Relaxed structures: Pm-3m ThTe(100) on Fm-3m PbSe(100)

5 cells of ThTe(100) on 4 of PbSe(100), with [02-1] along [011]; the film is strained by +0.9% and +0.9% in the plane and −0.6% along its normal. The learned potential PET-MAD placed the film on the substrate, for up to three pairs of terminations. DFT then relaxed up to 6 Å on each side of the interface, with the rest of the substrate held and the rest of the film rigid, and the same atoms of each slab alone.

The interface (32 Pb, 32 Se, 15 Te and 15 Th atoms), relaxed in r2SCAN+rVV10:
94
Lattice="8.6904 0 0 0 8.6904 0 0 0 48" pbc="T T F"
Se 4.343 4.338 6.95
Se 8.688 4.338 6.95
Se 4.343 8.683 6.95
Se 8.688 8.683 6.95
Pb 2.167 2.171 6.971
Pb 6.513 2.171 6.971
Pb 2.167 6.516 6.971
Pb 6.513 6.516 6.971
Pb 4.342 0 9.848
Pb 8.687 0 9.848
Pb 4.342 4.345 9.848
Pb 8.687 4.345 9.848
Se 2.168 2.169 9.855
Se 6.513 2.169 9.855
Se 2.168 6.514 9.855
Se 6.513 6.514 9.855
Se 0 0 13.057
Se 4.345 0 13.057
Pb 2.173 2.173 13.057
Pb 6.518 2.173 13.057
Se 0 4.345 13.057
Se 4.345 4.345 13.057
Pb 2.173 6.518 13.057
Pb 6.518 6.518 13.057
Pb 0 0 16.129
Pb 4.345 0 16.129
Se 2.173 2.173 16.129
Se 6.518 2.173 16.129
Pb 0 4.345 16.129
Pb 4.345 4.345 16.129
Se 2.173 6.518 16.129
Se 6.518 6.518 16.129
Se 0 0 19.202
Se 4.345 0 19.202
Pb 2.173 2.173 19.202
Pb 6.518 2.173 19.202
Se 0 4.345 19.202
Se 4.345 4.345 19.202
Pb 2.173 6.518 19.202
Pb 6.518 6.518 19.202
Pb 0 0 22.274
Pb 4.345 0 22.274
Se 2.173 2.173 22.274
Se 6.518 2.173 22.274
Pb 0 4.345 22.274
Pb 4.345 4.345 22.274
Se 2.173 6.518 22.274
Se 6.518 6.518 22.274
Se 0.04 0.047 25.187
Pb 2.153 2.085 25.208
Pb 6.506 2.217 25.229
Se 8.666 4.327 25.224
Pb 2.134 6.562 25.166
Se 4.388 4.362 25.255
Se 4.362 8.668 25.284
Pb 6.474 6.452 25.408
Pb 1.465 4.343 27.878
Pb 2.98 0.446 28.102
Se 0.329 6.894 28.303
Pb 6.204 6.74 28.838
Pb 7.682 3.802 29.472
Se 4.423 2.172 30.078
Se 3.036 5.731 30.119
Se 0.988 0.761 30.189
Th 0.249 6.613 31.238
Th 3.583 8.367 31.541
Th 7.049 1.387 31.585
Th 1.925 3.187 31.581
Th 5.409 4.794 31.607
Te 6.255 7.446 33.412
Te 8.002 3.977 33.485
Te 1.037 0.512 33.565
Te 4.5 2.254 33.563
Te 2.747 5.742 33.57
Th 7.116 1.377 35.412
Th 1.894 3.132 35.429
Th 5.39 4.869 35.417
Th 0.157 6.602 35.419
Th 3.632 8.333 35.418
Te 1.028 0.517 37.296
Te 4.505 2.255 37.296
Te 7.981 3.993 37.296
Te 2.767 5.731 37.296
Te 6.243 7.469 37.296
Th 7.105 1.375 39.334
Th 1.891 3.113 39.334
Th 5.367 4.851 39.334
Th 0.153 6.589 39.334
Th 3.629 8.327 39.334
Te 1.021 0.509 41.037
Te 4.497 2.247 41.037
Te 7.973 3.986 41.037
Te 2.759 5.724 41.037
Te 6.235 7.462 41.037

The strained slab of Pm-3m ThTe(100) alone (15 Te and 15 Th atoms), relaxed in r2SCAN+rVV10:
30
Lattice="8.6904 0 0 0 8.6904 0 0 0 22.4" pbc="T T F"
Th 7.144 1.317 6.498
Th 1.93 3.055 6.498
Th 5.406 4.793 6.498
Th 0.192 6.532 6.498
Th 3.668 8.27 6.498
Te 1.061 0.448 8.266
Te 4.537 2.187 8.266
Te 8.013 3.925 8.266
Te 2.799 5.663 8.266
Te 6.275 7.401 8.266
Th 7.144 1.317 10.169
Th 1.93 3.056 10.169
Th 5.406 4.794 10.169
Th 0.192 6.532 10.169
Th 3.668 8.27 10.169
Te 1.061 0.449 12.075
Te 4.537 2.187 12.075
Te 8.013 3.925 12.075
Te 2.799 5.663 12.075
Te 6.275 7.401 12.075
Th 7.138 1.307 14.113
Th 1.924 3.045 14.113
Th 5.4 4.783 14.113
Th 0.185 6.521 14.113
Th 3.662 8.259 14.113
Te 1.054 0.441 15.816
Te 4.53 2.179 15.816
Te 8.006 3.917 15.816
Te 2.792 5.655 15.816
Te 6.268 7.394 15.816
